Relaxed structures: AgNbO3/SrSnO3 on PrScO3(001)

Each layer is strained to the substrate's lattice, and an alloy is one ordered cell. In a superlattice, the layers' middles were held while the interfaces relaxed.

A superlattice of the two layers (Ag11Nb11O72Sn13Sr13), relaxed in r2SCAN:
120
Lattice="5.708 0 0 0 5.708 0 0 0 47.6465" pbc="T T T"
Sn 2.842 2.832 0.007
Nb 0.008 5.689 0.027
O 4.18 1.21 0.162
O 4.458 4.123 0.15
Ag 5.624 2.882 1.946
O 0.397 5.679 1.938
Ag 2.807 5.682 1.916
O 2.452 2.828 1.979
O 4.416 1.563 3.62
O 4.129 4.445 3.611
Nb 5.46 0.029 3.848
Nb 2.585 2.827 3.911
O 1.544 1.288 4.155
O 1.265 4.134 4.161
O 5.334 0.017 5.812
O 3.228 2.882 5.809
Ag 2.774 5.663 5.832
Ag 5.643 2.865 5.876
O 1.427 1.427 7.497
O 1.427 4.281 7.497
Nb 0 0 7.746
Nb 2.854 2.854 7.746
O 4.281 1.427 7.994
O 4.281 4.281 7.994
O 0.375 0 9.682
Ag 2.883 0 9.682
O 2.479 2.854 9.682
Ag 5.679 2.854 9.682
O 4.281 1.427 11.37
O 4.281 4.281 11.37
Nb 0 0 11.619
Nb 2.854 2.854 11.619
O 1.427 1.427 11.867
O 1.427 4.281 11.867
Ag 2.825 0 13.555
O 5.333 0 13.555
Ag 0.029 2.854 13.555
O 3.229 2.854 13.555
O 1.56 1.282 15.209
O 1.293 4.136 15.238
Nb 0.025 0.248 15.481
Nb 2.832 3.096 15.482
O 4.486 1.613 15.735
O 4.079 4.46 15.746
Ag 2.848 0.135 17.371
O 2.504 2.711 17.403
Ag 0.023 2.99 17.399
O 0.347 5.638 17.41
O 4.383 4.116 19.062
O 4.142 1.208 19.185
Nb 2.888 3.029 19.334
Nb 5.701 0.161 19.354
O 1.298 1.48 19.63
O 1.62 4.39 19.555
O 3.215 2.812 21.25
O 5.398 5.497 21.247
Sr 2.846 0.167 21.363
Ag 0.01 2.943 21.436
O 1.234 1.608 22.976
O 1.697 4.527 23.131
Sn 2.855 2.852 23.312
Sn 0.011 5.673 23.31
O 4.07 1.198 23.526
O 4.446 4.108 23.667
O 0.367 0.104 25.34
Sr 5.68 2.687 25.329
O 2.483 2.856 25.342
Sr 2.89 5.55 25.345
O 4.091 1.224 27.109
O 4.481 4.076 27.083
Sn 2.858 2.842 27.372
Sn 0.003 5.701 27.371
O 1.627 4.466 27.635
O 1.239 1.607 27.673
Sr 2.824 0.145 29.397
O 3.23 2.785 29.405
Sr 0.031 3.001 29.399
O 5.336 5.621 29.404
O 1.234 1.618 31.151
O 1.62 4.472 31.151
Sn 0 0 31.434
Sn 2.854 2.854 31.434
O 4.088 1.236 31.717
O 4.474 4.09 31.717
O 0.378 0.074 33.46
Sr 5.677 2.702 33.46
O 2.476 2.928 33.46
Sr 2.885 5.556 33.46
O 4.088 1.236 35.204
O 4.474 4.09 35.204
Sn 0 0 35.487
Sn 2.854 2.854 35.487
O 1.234 1.618 35.77
O 1.62 4.472 35.77
Sr 2.823 0.152 37.513
O 3.232 2.78 37.513
Sr 0.031 3.006 37.513
O 5.33 5.634 37.513
O 1.228 1.614 39.267
O 1.625 4.468 39.265
Sn 2.855 2.844 39.542
Sn 5.707 5.698 39.542
O 4.083 1.22 39.829
O 4.478 4.074 39.829
O 0.37 0.049 41.574
Sr 5.678 2.683 41.577
O 2.484 2.908 41.575
Sr 2.883 5.536 41.575
O 4.085 1.2 43.336
O 4.476 4.057 43.348
Sn 2.849 2.82 43.604
Sn 0.004 5.676 43.602
O 1.231 1.587 43.875
O 1.619 4.441 43.882
Sr 2.844 0.083 45.64
O 3.215 2.749 45.631
Sr 0.018 2.944 45.642
O 5.38 5.631 45.65
O 1.299 1.445 47.304
O 1.493 4.36 47.287
